Relaxed structures: Ni(111) on TiO2-ended SrTiO3(001) (cubic perovskite structure)

The metal film is strained to fit the substrate, and the learned potential PET-MAD placed it. DFT then relaxed the substrate's upper half and the film's two nearest planes, with the rest of the film rigid.

The substrate's slab alone (45 O, 15 Sr and 15 Ti atoms), relaxed in r2SCAN+rVV10:
75
Lattice="3.8971 7.7941 0 -7.7941 3.8971 0 0 0 28.9724" pbc="T T F"
O -1.949 1.949 5.5
O -5.846 5.846 5.5
O -1.949 5.846 5.5
O 1.948 5.846 5.5
O -1.949 9.743 5.5
Sr -7.793 3.898 5.688
Sr -3.896 3.898 5.688
Sr 0.001 3.898 5.688
Sr -3.896 7.795 5.688
Sr 0.001 7.795 5.688
O -3.897 1.949 7.447
Ti -1.947 1.949 7.401
O 0 1.949 7.447
O -5.844 3.897 7.447
O -1.947 3.897 7.447
Ti -5.844 5.846 7.401
O -3.897 5.846 7.447
Ti -1.947 5.846 7.401
O 0 5.846 7.447
Ti 1.95 5.846 7.401
O -5.844 7.794 7.447
O -1.947 7.794 7.447
O 1.95 7.794 7.447
O -3.897 9.743 7.447
Ti -1.947 9.743 7.401
Sr 0 0 9.417
O -1.949 1.948 9.417
Sr -3.897 3.897 9.417
Sr 0 3.897 9.417
O -5.846 5.846 9.417
O -1.949 5.846 9.417
O 1.949 5.846 9.417
Sr -3.897 7.794 9.417
Sr 0 7.794 9.417
O -1.949 9.743 9.417
Ti -1.951 1.942 11.328
Ti -5.847 5.84 11.329
Ti -1.951 5.839 11.329
Ti 1.947 5.84 11.332
O -1.947 7.797 11.35
Ti -1.95 9.737 11.329
O -3.896 1.953 11.351
O 0.001 1.953 11.351
O -5.845 3.9 11.351
O -1.947 3.9 11.351
O 1.95 3.9 11.352
O -3.897 5.849 11.351
O 0.001 5.849 11.351
O 1.95 7.798 11.351
O -3.896 9.747 11.351
O -1.949 1.952 13.315
O -5.844 5.848 13.314
O -1.948 5.851 13.313
O 1.95 5.851 13.31
O -1.947 9.745 13.314
Sr -3.899 3.893 13.431
Sr -0.003 3.892 13.426
Sr -3.895 7.79 13.428
Sr -0.005 7.789 13.427
Sr -3.895 11.688 13.425
Ti -1.952 1.928 15.145
Ti -5.849 5.834 15.145
Ti -1.952 5.826 15.149
Ti 1.945 5.831 15.147
Ti -1.953 9.729 15.148
O -3.891 1.96 15.237
O 0.003 1.957 15.235
O -5.844 3.903 15.238
O -1.947 3.918 15.238
O 1.95 3.908 15.232
O -3.898 5.853 15.236
O 0.009 5.855 15.235
O -1.947 7.805 15.242
O 1.951 7.81 15.235
O -3.9 9.752 15.235

The substrate's slab alone (45 O, 15 Sr and 15 Ti atoms), relaxed in r2SCAN+rVV10:
75
Lattice="3.8971 7.7941 0 -7.7941 3.8971 0 0 0 28.9724" pbc="T T F"
O -1.949 1.949 5.5
O -5.846 5.846 5.5
O -1.949 5.846 5.5
O 1.948 5.846 5.5
O -1.949 9.743 5.5
Sr -7.793 3.898 5.688
Sr -3.896 3.898 5.688
Sr 0.001 3.898 5.688
Sr -3.896 7.795 5.688
Sr 0.001 7.795 5.688
O -3.897 1.949 7.447
Ti -1.947 1.949 7.401
O 0 1.949 7.447
O -5.844 3.897 7.447
O -1.947 3.897 7.447
Ti -5.844 5.846 7.401
O -3.897 5.846 7.447
Ti -1.947 5.846 7.401
O 0 5.846 7.447
Ti 1.95 5.846 7.401
O -5.844 7.794 7.447
O -1.947 7.794 7.447
O 1.95 7.794 7.447
O -3.897 9.743 7.447
Ti -1.947 9.743 7.401
Sr 0 0 9.417
O -1.949 1.948 9.417
Sr -3.897 3.897 9.417
Sr 0 3.897 9.417
O -5.846 5.846 9.417
O -1.949 5.846 9.417
O 1.949 5.846 9.417
Sr -3.897 7.794 9.417
Sr 0 7.794 9.417
O -1.949 9.743 9.417
Ti -1.934 1.936 11.333
Ti -5.831 5.833 11.333
Ti -1.934 5.833 11.333
Ti 1.963 5.833 11.333
Ti -1.934 9.73 11.333
O -3.904 1.956 11.353
O -0.007 1.956 11.353
O -5.855 3.903 11.353
O -1.958 3.903 11.353
O 1.94 3.903 11.353
O -3.904 5.854 11.353
O -0.007 5.853 11.353
O -1.958 7.8 11.353
O 1.94 7.8 11.353
O -3.904 9.751 11.353
O -1.961 1.96 13.315
O -5.858 5.858 13.315
O -1.961 5.858 13.315
O 1.936 5.858 13.315
O -1.961 9.755 13.315
Sr -3.88 3.88 13.422
Sr 0.018 3.88 13.422
Sr -3.88 7.777 13.422
Sr 0.018 7.777 13.422
Sr -3.88 11.674 13.422
Ti -1.9 1.9 15.153
O -3.938 1.986 15.244
O -0.041 1.986 15.244
O -5.883 3.938 15.244
O -1.986 3.938 15.244
O 1.911 3.938 15.244
Ti -5.797 5.797 15.153
Ti -1.9 5.797 15.153
Ti 1.997 5.797 15.153
O -3.938 5.883 15.244
O -0.041 5.883 15.244
O -1.986 7.835 15.244
O 1.911 7.835 15.244
Ti -1.9 9.694 15.153
O -3.938 9.78 15.244

The strained film alone (60 Ni atoms), relaxed in r2SCAN+rVV10:
60
Lattice="3.8971 7.7941 0 -7.7941 3.8971 0 0 0 28.9724" pbc="T T F"
Ni -1.371 0.696 17.521
Ni -3.19 2.255 17.521
Ni -0.852 3.034 17.521
Ni -5.009 3.814 17.521
Ni 1.486 3.814 17.521
Ni -2.67 4.593 17.521
Ni -6.827 5.372 17.521
Ni -0.332 5.372 17.521
Ni -4.489 6.152 17.521
Ni 2.006 6.152 17.521
Ni -2.151 6.931 17.521
Ni 0.187 7.711 17.521
Ni -3.969 8.49 17.521
Ni -1.631 9.269 17.521
Ni -3.45 10.828 17.521
Ni -0.411 1.711 19.521
Ni -4.568 2.491 19.521
Ni -2.229 3.27 19.521
Ni -6.386 4.049 19.521
Ni 0.109 4.049 19.521
Ni -4.048 4.829 19.521
Ni -1.71 5.608 19.521
Ni -5.867 6.388 19.521
Ni 0.628 6.388 19.521
Ni -3.528 7.167 19.521
Ni 2.967 7.167 19.521
Ni -1.19 7.947 19.521
Ni -5.347 8.726 19.521
Ni 1.148 8.726 19.521
Ni -3.009 9.505 19.521
Ni 0.031 0.384 21.531
Ni -1.788 1.943 21.531
Ni 0.55 2.722 21.531
Ni -3.606 3.501 21.531
Ni -1.268 4.281 21.531
Ni -5.425 5.06 21.531
Ni 1.07 5.06 21.531
Ni -3.087 5.84 21.531
Ni -0.749 6.619 21.531
Ni -4.905 7.398 21.531
Ni 1.59 7.399 21.531
Ni -2.567 8.178 21.531
Ni -0.229 8.957 21.531
Ni -4.386 9.737 21.531
Ni -2.048 10.516 21.531
Ni -3.173 2.202 23.532
Ni -0.835 2.982 23.532
Ni -4.992 3.761 23.532
Ni 1.503 3.761 23.532
Ni -2.654 4.541 23.532
Ni -6.811 5.32 23.532
Ni -0.316 5.32 23.532
Ni -4.472 6.099 23.532
Ni 2.023 6.099 23.532
Ni -2.134 6.879 23.532
Ni 0.204 7.658 23.532
Ni -3.953 8.438 23.532
Ni 2.542 8.438 23.532
Ni -1.615 9.217 23.532
Ni -3.433 10.776 23.532
